Relaxed structures from a DFT study of N at the Σ3 (112)[1-10] symmetric tilt grain boundary (coherent twin) in bcc Mo

They can include metastable forms and reference structures, such as a clean host or a free molecule. Learned potentials proposed many of the starting structures, and made any amorphous part.

A bicrystal and its third vector (Mo120N), relaxed in r2SCAN:
121
Lattice="8.9117 0 0 4.4559 8.186 -0.0004 0 -0.0014 25.9404" pbc="T T T"
Mo 2.221 0.465 0.001
Mo 6.68 0.465 0.001
Mo 2.222 3.194 0.001
Mo 6.679 3.194 0.001
Mo 6.674 5.92 0.001
Mo 11.138 5.92 0.001
Mo 4.451 2.263 1.364
Mo 8.906 2.268 1.366
Mo 4.451 4.993 1.363
Mo 8.906 4.995 1.361
Mo 4.451 7.723 1.363
Mo 8.906 7.721 1.364
Mo 2.224 1.368 2.615
Mo 6.677 1.368 2.615
Mo 6.676 4.098 2.613
Mo 11.137 4.098 2.613
Mo 6.678 6.828 2.614
Mo 11.135 6.828 2.614
Mo 4.451 0.444 3.897
Mo 8.907 0.445 3.902
Mo 4.451 3.172 3.904
Mo 8.907 3.172 3.896
Mo 4.451 5.901 3.901
Mo 8.907 5.899 3.9
Mo 2.224 2.264 5.18
Mo 6.679 2.264 5.18
Mo 6.681 4.993 5.178
Mo 11.134 4.993 5.178
Mo 6.679 7.722 5.18
Mo 11.135 7.722 5.18
Mo 4.452 1.359 6.477
Mo 8.908 1.359 6.464
Mo 4.452 4.087 6.471
Mo 8.908 4.084 6.47
Mo 4.452 6.813 6.469
Mo 8.908 6.82 6.467
Mo 2.224 0.448 7.762
Mo 6.681 0.448 7.762
Mo 2.226 3.182 7.762
Mo 6.678 3.182 7.762
Mo 6.68 5.909 7.761
Mo 11.136 5.909 7.761
Mo 8.908 2.263 9.05
Mo 4.452 5 9.05
Mo 8.908 5.019 9.015
Mo 4.452 7.717 9.029
Mo 8.908 7.739 9.05
Mo 4.452 2.271 9.051
Mo 2.228 1.349 10.326
Mo 6.677 1.349 10.326
Mo 2.234 4.083 10.328
Mo 6.672 4.083 10.328
Mo 6.68 6.801 10.342
Mo 11.138 6.801 10.342
Mo 8.909 3.31 11.492
Mo 8.909 0.399 11.562
Mo 4.453 0.465 11.605
Mo 4.453 3.156 11.62
Mo 4.453 5.891 11.6
Mo 8.909 5.94 11.583
N 8.908 1.928 12.971
Mo 2.177 2.182 12.971
Mo 6.729 2.181 12.971
Mo 6.682 4.964 12.971
Mo 11.136 4.964 12.971
Mo 6.707 7.646 12.972
Mo 11.11 7.646 12.972
Mo 4.453 0.463 14.338
Mo 4.453 3.155 14.322
Mo 4.453 5.89 14.343
Mo 8.909 0.398 14.38
Mo 8.909 5.939 14.359
Mo 8.909 3.309 14.451
Mo 2.228 1.348 15.616
Mo 6.677 1.348 15.616
Mo 2.234 4.082 15.615
Mo 6.672 4.082 15.615
Mo 6.68 6.801 15.601
Mo 11.138 6.801 15.601
Mo 4.453 2.271 16.892
Mo 8.908 2.263 16.893
Mo 4.453 4.999 16.893
Mo 8.908 5.018 16.928
Mo 4.453 7.716 16.913
Mo 8.908 7.739 16.893
Mo 2.224 0.448 18.181
Mo 6.681 0.448 18.181
Mo 2.226 3.182 18.18
Mo 6.678 3.182 18.18
Mo 6.68 5.908 18.182
Mo 11.136 5.908 18.182
Mo 4.452 1.359 19.466
Mo 8.908 1.359 19.479
Mo 4.452 4.087 19.471
Mo 8.908 4.084 19.472
Mo 4.452 6.813 19.473
Mo 8.908 6.82 19.475
Mo 2.224 2.263 20.763
Mo 6.679 2.263 20.763
Mo 6.681 4.993 20.765
Mo 11.134 4.993 20.765
Mo 6.679 7.722 20.762
Mo 11.135 7.722 20.762
Mo 4.451 0.443 22.046
Mo 8.907 0.444 22.041
Mo 4.451 3.171 22.039
Mo 8.907 3.171 22.047
Mo 4.451 5.9 22.041
Mo 8.907 5.898 22.043
Mo 2.224 1.367 23.327
Mo 6.677 1.367 23.327
Mo 6.676 4.096 23.33
Mo 11.137 4.096 23.33
Mo 6.678 6.827 23.329
Mo 11.135 6.827 23.329
Mo 4.451 2.262 24.579
Mo 8.906 2.267 24.576
Mo 4.451 4.992 24.579
Mo 8.906 4.994 24.582
Mo 4.451 7.722 24.58
Mo 8.906 7.72 24.579

A bicrystal and its third vector (Mo60N), relaxed in r2SCAN:
61
Lattice="4.4559 2.7287 0 -4.4559 5.4573 -0.0001 0.0001 -0.0005 26.001" pbc="T T T"
Mo -2.223 3.204 0.001
Mo 2.233 3.206 0.001
Mo -2.221 5.934 0.001
Mo 0.004 2.278 1.363
Mo 0.003 5.006 1.36
Mo 0.005 7.736 1.361
Mo 2.233 1.38 2.613
Mo -2.225 4.109 2.612
Mo 2.23 4.111 2.612
Mo 0.002 0.455 3.899
Mo 0.001 3.183 3.897
Mo 0.001 5.91 3.9
Mo 2.228 2.274 5.177
Mo -2.228 5.001 5.177
Mo 2.229 5.001 5.18
Mo 0.001 1.365 6.464
Mo -0.001 4.094 6.471
Mo -0.003 6.825 6.466
Mo -2.229 3.182 7.759
Mo 2.225 3.183 7.76
Mo -2.234 5.908 7.76
Mo -0.007 5.019 9.026
Mo -0.006 7.719 9.033
Mo -0.002 2.268 9.051
Mo -2.24 4.084 10.346
Mo 2.224 4.085 10.325
Mo -2.23 6.804 10.333
Mo 0.009 3.291 11.509
Mo -0.02 0.399 11.592
Mo 0.006 5.921 11.623
N -0.017 1.919 13.001
Mo 2.156 2.104 13.001
Mo -2.193 4.907 13.001
Mo 2.275 4.894 13.001
Mo -0.02 0.4 14.41
Mo 0.006 5.921 14.38
Mo 0.009 3.291 14.494
Mo -2.24 4.084 15.657
Mo 2.224 4.086 15.677
Mo -2.23 6.804 15.67
Mo -0.002 2.269 16.951
Mo -0.007 5.019 16.977
Mo -0.006 7.719 16.97
Mo -2.229 3.183 18.244
Mo 2.225 3.183 18.242
Mo -2.233 5.909 18.242
Mo 0.001 1.365 19.538
Mo -0.001 4.095 19.532
Mo -0.003 6.825 19.537
Mo 2.228 2.274 20.826
Mo -2.228 5.001 20.825
Mo 2.229 5.001 20.823
Mo 0.002 0.455 22.103
Mo 0.001 3.184 22.105
Mo 0.001 5.91 22.102
Mo 2.233 1.38 23.389
Mo -2.225 4.109 23.39
Mo 2.23 4.111 23.391
Mo 0.004 2.278 24.639
Mo 0.003 5.006 24.642
Mo 0.005 7.736 24.642

A bicrystal and its third vector (Mo20N), relaxed in r2SCAN:
21
Lattice="4.4559 0 0 0 2.7287 0.0003 -0.0001 0.0025 26.3207" pbc="T T T"
Mo 2.223 0.47 0.001
Mo 4.451 2.276 1.356
Mo 2.223 1.378 2.617
Mo 4.451 0.46 3.903
Mo 2.223 2.279 5.184
Mo 4.451 1.38 6.467
Mo 2.223 0.459 7.769
Mo 4.451 2.286 9.034
Mo 2.223 1.373 10.358
Mo 4.451 0.483 11.578
N 0.005 1.892 13.161
Mo 2.223 1.992 13.161
Mo 4.451 0.484 14.745
Mo 2.223 1.374 15.965
Mo 4.451 2.286 17.289
Mo 2.223 0.46 18.554
Mo 4.451 1.38 19.855
Mo 2.223 2.28 21.139
Mo 4.451 0.46 22.42
Mo 2.223 1.379 23.706
Mo 4.451 2.276 24.966
